Relaxed crystal structures

Li2YON (P3m1), relaxed in r2SCAN:
{"group": "P3m1", "cell": {"a": 3.426, "c": 5.452}, "sites": [["Y", "1a", 0, 0, 0], ["N", "1b", "1/3", "2/3", 0.2161], ["O", "1c", "2/3", "1/3", 0.7325], ["Li", "1b", "1/3", "2/3", 0.5904], ["Li", "1c", "2/3", "1/3", 0.3729]]}

Y3SiN4F (I4/mcm), relaxed in r2SCAN:
{"group": "I4/mcm", "cell": {"a": 6.348, "c": 10.818}, "sites": [["Y", "4a", 0, 0, 0.25], ["Y", "8h", 0.1657, 0.6657, 0], ["Si", "4b", 0, 0.5, 0.25], ["N", "16l", 0.1483, 0.6483, 0.3555], ["F", "4c", 0, 0, 0]]}

Y3SiN4H (I4/mcm), relaxed in r2SCAN:
{"group": "I4/mcm", "cell": {"a": 6.298, "c": 10.807}, "sites": [["Y", "4a", 0, 0, 0.25], ["Y", "8h", 0.1665, 0.6665, 0], ["Si", "4b", 0, 0.5, 0.25], ["N", "16l", 0.1491, 0.6491, 0.3556], ["H", "4c", 0, 0, 0]]}

CaY2PN4F (I4/mcm), relaxed in r2SCAN:
{"group": "I4/mcm", "cell": {"a": 6.473, "c": 10.402}, "sites": [["Ca", "4a", 0, 0, 0.25], ["Y", "8h", 0.1697, 0.6697, 0], ["P", "4b", 0, 0.5, 0.25], ["N", "16l", 0.1382, 0.6382, 0.354], ["F", "4c", 0, 0, 0]]}

Y2ThSiON4 (I4/mcm), relaxed in r2SCAN:
{"group": "I4/mcm", "cell": {"a": 6.398, "c": 10.91}, "sites": [["Th", "4a", 0, 0, 0.25], ["Y", "8h", 0.1719, 0.6719, 0], ["Si", "4b", 0, 0.5, 0.25], ["N", "16l", 0.1469, 0.6469, 0.3524], ["O", "4c", 0, 0, 0]]}

Y2ThGeON4 (I4/mcm), relaxed in r2SCAN:
{"group": "I4/mcm", "cell": {"a": 6.423, "c": 11.214}, "sites": [["Th", "4a", 0, 0, 0.25], ["Y", "8h", 0.1721, 0.6721, 0], ["Ge", "4b", 0, 0.5, 0.25], ["N", "16l", 0.1542, 0.6542, 0.356], ["O", "4c", 0, 0, 0]]}

SrY2PO2N3 (Fmm2), relaxed in r2SCAN:
{"group": "Fmm2", "cell": {"a": 10.467, "b": 9.342, "c": 9.214}, "sites": [["Sr", "8b", 0.25, 0.25, 0.25], ["Y", "8c", 0, 0.1839, -0.0041], ["Y", "4a", 0, 0, 0.3273], ["Y", "4a", 0, 0, 0.6785], ["P", "8d", 0.2534, 0, -0.0066], ["O", "8d", 0.1511, 0, 0.1319], ["N", "8d", 0.1463, 0, 0.8663], ["N", "16e", 0.352, 0.1343, -0.0001], ["O", "8c", 0, 0.2397, 0.2458]]}

BaYHO2 (P4/mmm), relaxed in r2SCAN:
{"group": "P4/mmm", "cell": {"a": 4.428, "c": 4.18}, "sites": [["Y", "1a", 0, 0, 0], ["Ba", "1d", 0.5, 0.5, 0.5], ["O", "2f", 0, 0.5, 0], ["H", "1b", 0, 0, 0.5]]}

Y2AlThN4H (I4/mcm), relaxed in r2SCAN:
{"group": "I4/mcm", "cell": {"a": 6.347, "c": 11.204}, "sites": [["Th", "4a", 0, 0, 0.25], ["Y", "8h", 0.1626, 0.6626, 0], ["Al", "4b", 0, 0.5, 0.25], ["N", "16l", 0.1576, 0.6576, 0.3597], ["H", "4c", 0, 0, 0]]}

Y2ThSiON4 (I4/mcm), relaxed in HSEsol:
{"group": "I4/mcm", "cell": {"a": 6.326, "c": 10.818}, "sites": [["Th", "4a", 0, 0, 0.25], ["Y", "8h", 0.171, 0.671, 0], ["Si", "4b", 0, 0.5, 0.25], ["N", "16l", 0.1478, 0.6478, 0.3527], ["O", "4c", 0, 0, 0]]}

Y2ThSiON4 (Cmc21), relaxed in r2SCAN:
{"group": "Cmc2_1", "cell": {"a": 6.334, "b": 16.064, "c": 5.365}, "sites": [["Th", "4a", 0, 0.232, 0.25], ["Y", "8b", 0.2571, 0.94, 0.2555], ["Si", "4a", 0, 0.3649, 0.6861], ["N", "4a", 0, 0.3516, 1.0079], ["N", "4a", 0, 0.4677, 0.5848], ["N", "8b", 0.2181, 0.3224, 0.522], ["O", "4a", 0, -0.0313, -0.0229]]}

Y2ThSiON4 (Fmm2), relaxed in r2SCAN:
{"group": "Fmm2", "cell": {"a": 10.728, "b": 9.296, "c": 9.106}, "sites": [["Th", "8b", 0.25, 0.25, 0.25], ["Y", "8c", 0, 0.1798, 0.9919], ["Y", "4a", 0, 0, 0.325], ["Y", "4a", 0, 0, 0.6703], ["Si", "8d", 0.2516, 0, 0.9913], ["O", "8d", 0.1479, 0, 0.1327], ["N", "8d", 0.1511, 0, 0.8471], ["N", "16e", 0.3492, 0.1442, -0.0035], ["N", "8c", 0, 0.2418, 0.2435]]}
